Relaxed structures: Fm-3m BaO(100) on F-43m CdSe(100)

5 cells of BaO(100) on 4 of CdSe(100), with [031] along [01-1]; the film is strained by −0.9% and −0.9% in the plane and +0.9% along its normal. The learned potential PET-MAD placed the film on the substrate, for up to three pairs of terminations. DFT then relaxed up to 6 Å on each side of the interface, with the rest of the substrate held and the rest of the film rigid, and the same atoms of each slab alone.

The interface (35 Ba, 32 Cd, 35 O and 32 Se atoms), relaxed in r2SCAN+rVV10:
134
Lattice="0 8.6421 0 -8.6421 0 0 0 0 56" pbc="T T F"
Cd -4.329 4.314 7.297
Cd -0.008 8.635 7.297
Se -2.452 -0.001 7.415
Se -6.773 4.32 7.415
Se -1.885 4.318 7.414
Se -6.206 8.639 7.414
Cd -6.486 2.158 8.971
Cd -2.165 2.159 8.974
Cd -6.486 6.48 8.974
Cd -2.165 6.479 8.971
Se -0.004 2.148 10.522
Se -4.327 2.174 10.522
Se -4.325 6.469 10.522
Se -0.006 6.495 10.522
Cd -4.321 0 12.039
Cd 0 0 12.039
Cd -4.321 4.321 12.039
Cd 0 4.321 12.039
Se -6.482 0 13.566
Se -2.16 0 13.566
Se -6.482 4.321 13.566
Se -2.16 4.321 13.566
Cd -6.482 2.16 15.094
Cd -2.16 2.16 15.094
Cd -6.482 6.482 15.094
Cd -2.16 6.482 15.094
Se -4.321 2.16 16.622
Se 0 2.16 16.622
Se -4.321 6.482 16.622
Se 0 6.482 16.622
Cd -4.321 0 18.149
Cd 0 0 18.149
Cd -4.321 4.321 18.149
Cd 0 4.321 18.149
Se -6.482 0 19.677
Se -2.16 0 19.677
Se -6.482 4.321 19.677
Se -2.16 4.321 19.677
Cd -6.482 2.16 21.205
Cd -2.16 2.16 21.205
Cd -6.482 6.482 21.205
Cd -2.16 6.482 21.205
Se -4.321 2.16 22.733
Se 0 2.16 22.733
Se -4.321 6.482 22.733
Se 0 6.482 22.733
Cd -4.321 0 24.26
Cd 0 0 24.26
Cd -4.321 4.321 24.26
Cd 0 4.321 24.26
Se -2.168 0.071 25.731
Se -2.153 4.232 25.729
Se -6.477 0.048 25.819
Se -6.484 4.288 25.825
Cd -2.184 6.468 27.062
Cd -6.485 6.495 27.313
Cd -2.14 2.154 27.372
Cd -6.451 2.165 27.463
Se -4.24 6.059 28.716
Se -0.114 6.928 28.694
Se -4.223 2.043 29.011
Se -0.047 2.271 29.002
Cd -0.858 4.669 29.674
Cd -3.357 8.291 29.668
O -1.251 4.741 31.813
O -2.941 8.22 31.803
Ba -5.673 0.493 32.036
Ba -2.101 2.159 31.962
Ba -7.153 3.821 32.023
Ba -3.939 5.553 31.995
Ba -0.252 7.416 31.988
O -6.421 6.479 32.287
O -8.125 1.283 32.368
O -4.698 3.041 32.373
O -5.51 0.418 34.728
O -2.096 2.16 34.727
O -7.323 3.901 34.725
O -3.768 5.662 34.746
O -0.426 7.304 34.746
Ba -1.227 4.752 34.751
Ba -6.419 6.48 34.833
Ba -2.961 8.209 34.761
Ba -8.158 1.306 34.87
Ba -4.676 3.017 34.873
Ba -5.552 0.431 37.602
O -8.144 1.296 37.602
Ba -2.095 2.16 37.602
O -4.688 3.024 37.602
Ba -7.28 3.888 37.602
O -1.231 4.753 37.602
Ba -3.823 5.617 37.602
O -6.416 6.481 37.602
Ba -0.366 7.345 37.602
O -2.959 8.209 37.602
O -5.552 0.431 40.384
Ba -8.144 1.296 40.384
O -2.095 2.16 40.384
Ba -4.688 3.024 40.384
O -7.28 3.888 40.384
Ba -1.231 4.753 40.384
O -3.823 5.617 40.384
Ba -6.416 6.481 40.384
O -0.366 7.345 40.384
Ba -2.959 8.209 40.384
Ba -5.552 0.431 43.167
O -8.144 1.296 43.167
Ba -2.095 2.16 43.167
O -4.688 3.024 43.167
Ba -7.28 3.888 43.167
O -1.231 4.753 43.167
Ba -3.823 5.617 43.167
O -6.416 6.481 43.167
Ba -0.366 7.345 43.167
O -2.959 8.209 43.167
O -5.56 0.433 46.023
Ba -8.143 1.298 45.962
O -2.104 2.162 46.023
Ba -4.686 3.027 45.962
O -7.289 3.89 46.023
Ba -1.229 4.755 45.962
O -3.832 5.619 46.023
Ba -6.414 6.484 45.962
O -0.375 7.347 46.023
Ba -2.958 8.212 45.962
O -8.148 1.285 48.567
O -4.691 3.014 48.567
O -1.234 4.742 48.567
O -6.419 6.47 48.567
O -2.963 8.199 48.567
Ba -5.552 0.428 48.715
Ba -2.095 2.157 48.715
Ba -7.281 3.885 48.715
Ba -3.824 5.613 48.715
Ba -0.367 7.342 48.715

The strained slab of Fm-3m BaO(100) alone (35 Ba and 35 O atoms), relaxed in r2SCAN+rVV10:
70
Lattice="0 8.6421 0 -8.6421 0 0 0 0 30.24" pbc="T T F"
Ba -5.551 0.432 6.799
Ba -2.095 2.161 6.8
Ba -7.279 3.889 6.799
Ba -3.821 5.617 6.798
Ba -0.365 7.347 6.799
O -8.14 1.292 6.944
O -4.683 3.021 6.944
O -1.227 4.749 6.944
O -6.412 6.478 6.944
O -2.955 8.205 6.944
O -5.551 0.432 9.463
Ba -8.143 1.296 9.549
O -2.094 2.161 9.463
Ba -4.686 3.025 9.549
O -7.279 3.89 9.463
Ba -1.229 4.753 9.549
O -3.822 5.618 9.464
Ba -6.414 6.481 9.549
O -0.366 7.347 9.463
Ba -2.957 8.21 9.549
Ba -5.548 0.432 12.343
O -8.14 1.297 12.343
Ba -2.091 2.161 12.343
O -4.683 3.025 12.343
Ba -7.276 3.889 12.343
O -1.226 4.753 12.343
Ba -3.819 5.618 12.343
O -6.412 6.482 12.343
Ba -0.362 7.346 12.343
O -2.955 8.21 12.343
O -5.548 0.432 15.125
Ba -8.14 1.297 15.125
O -2.091 2.161 15.125
Ba -4.683 3.025 15.125
O -7.276 3.889 15.125
Ba -1.226 4.753 15.125
O -3.819 5.618 15.125
Ba -6.412 6.482 15.125
O -0.362 7.346 15.125
Ba -2.955 8.21 15.125
Ba -5.548 0.432 17.908
O -8.14 1.297 17.908
Ba -2.091 2.161 17.908
O -4.683 3.025 17.908
Ba -7.276 3.889 17.908
O -1.226 4.753 17.908
Ba -3.819 5.618 17.908
O -6.412 6.482 17.908
Ba -0.362 7.346 17.908
O -2.955 8.21 17.908
Ba -8.139 1.299 20.703
Ba -4.682 3.028 20.703
Ba -1.225 4.756 20.703
Ba -6.41 6.485 20.703
Ba -2.953 8.213 20.703
O -5.556 0.434 20.764
O -2.099 2.163 20.764
O -7.285 3.891 20.764
O -3.828 5.619 20.764
O -0.371 7.348 20.764
O -8.144 1.286 23.308
O -4.687 3.014 23.308
O -1.23 4.743 23.308
O -6.415 6.471 23.308
O -2.958 8.2 23.308
Ba -5.548 0.429 23.456
Ba -2.091 2.158 23.456
Ba -7.277 3.886 23.456
Ba -3.82 5.614 23.456
Ba -0.363 7.343 23.456

The interface (35 Ba, 32 Cd, 35 O and 32 Se atoms), relaxed in r2SCAN+rVV10:
134
Lattice="0 8.6421 0 -8.6421 0 0 0 0 60.48" pbc="T T F"
Se -6.499 4.314 7.937
Se -2.178 8.635 7.937
Cd -2.158 1.644 9.811
Cd -6.486 2.676 9.821
Cd -6.479 5.965 9.811
Cd -2.165 6.997 9.821
Se -4.322 2.162 11.267
Se -0.007 2.163 11.274
Se -4.329 6.485 11.274
Se -0.001 6.483 11.267
Cd -8.619 0.001 12.814
Cd -4.342 0.005 12.817
Cd -4.298 4.322 12.814
Cd -0.021 4.327 12.817
Se -6.482 0 14.335
Se -2.16 0 14.335
Se -6.482 4.321 14.335
Se -2.16 4.321 14.335
Cd -6.482 2.16 15.863
Cd -2.16 2.16 15.863
Cd -6.482 6.482 15.863
Cd -2.16 6.482 15.863
Se -4.321 2.16 17.391
Se 0 2.16 17.391
Se -4.321 6.482 17.391
Se 0 6.482 17.391
Cd -4.321 0 18.919
Cd 0 0 18.919
Cd -4.321 4.321 18.919
Cd 0 4.321 18.919
Se -6.482 0 20.446
Se -2.16 0 20.446
Se -6.482 4.321 20.446
Se -2.16 4.321 20.446
Cd -6.482 2.16 21.974
Cd -2.16 2.16 21.974
Cd -6.482 6.482 21.974
Cd -2.16 6.482 21.974
Se -4.321 2.16 23.502
Se 0 2.16 23.502
Se -4.321 6.482 23.502
Se 0 6.482 23.502
Cd -4.321 0 25.029
Cd 0 0 25.029
Cd -4.321 4.321 25.029
Cd 0 4.321 25.029
Se -6.482 0 26.557
Se -2.16 0 26.557
Se -6.482 4.321 26.557
Se -2.16 4.321 26.557
Cd -2.136 2.143 28.103
Cd -6.522 2.184 28.107
Cd -6.525 6.46 28.074
Cd -2.146 6.496 28.059
Se -4.328 6.561 29.546
Se -0.031 6.357 29.624
Se -0.018 2.147 29.748
Se -4.325 2.271 29.66
Cd -4.805 0.089 31.01
Cd -8.134 8.525 31.013
Cd -3.834 4.481 31.088
Cd -0.771 4.287 31.208
Se -6.429 8.165 32.84
Se -2.387 4.787 33.168
Ba -7.136 0.95 35.831
Ba -3.672 2.62 35.77
Ba -0.175 4.367 35.825
Ba -5.426 6.144 35.753
Ba -1.918 7.84 35.791
O -4.496 0.055 36.004
O -1.071 1.764 35.991
O -6.26 3.533 35.967
O -2.814 5.238 35.958
O -7.993 6.961 36.018
O -7.129 0.936 38.542
O -3.673 2.665 38.502
O -0.224 4.378 38.501
O -5.397 6.114 38.502
O -1.944 7.826 38.497
Ba -4.535 0.059 38.575
Ba -1.091 1.787 38.582
Ba -6.251 3.529 38.574
Ba -2.818 5.249 38.562
Ba -7.99 6.978 38.587
O -4.537 0.063 41.37
Ba -7.13 0.927 41.37
O -1.08 1.791 41.37
Ba -3.673 2.655 41.37
O -6.266 3.519 41.37
Ba -0.216 4.384 41.37
O -2.809 5.248 41.37
Ba -5.401 6.112 41.37
O -7.994 6.976 41.37
Ba -1.944 7.84 41.37
Ba -4.537 0.063 44.152
O -7.13 0.927 44.152
Ba -1.08 1.791 44.152
O -3.673 2.655 44.152
Ba -6.266 3.519 44.152
O -0.216 4.384 44.152
Ba -2.809 5.248 44.152
O -5.401 6.112 44.152
Ba -7.994 6.976 44.152
O -1.944 7.84 44.152
O -4.537 0.063 46.934
Ba -7.13 0.927 46.934
O -1.08 1.791 46.934
Ba -3.673 2.655 46.934
O -6.266 3.519 46.934
Ba -0.216 4.384 46.934
O -2.809 5.248 46.934
Ba -5.401 6.112 46.934
O -7.994 6.976 46.934
Ba -1.944 7.84 46.934
Ba -4.535 0.065 49.73
Ba -1.079 1.794 49.73
Ba -6.264 3.522 49.73
Ba -2.807 5.251 49.73
Ba -7.992 6.979 49.73
O -7.138 0.929 49.79
O -3.682 2.657 49.79
O -0.225 4.385 49.79
O -5.41 6.114 49.79
O -1.953 7.842 49.79
O -4.541 0.052 52.335
O -1.084 1.78 52.335
O -6.269 3.509 52.335
O -2.812 5.237 52.335
O -7.997 6.966 52.335
Ba -7.13 0.923 52.483
Ba -3.673 2.652 52.483
Ba -0.216 4.38 52.483
Ba -5.402 6.109 52.483
Ba -1.945 7.837 52.483
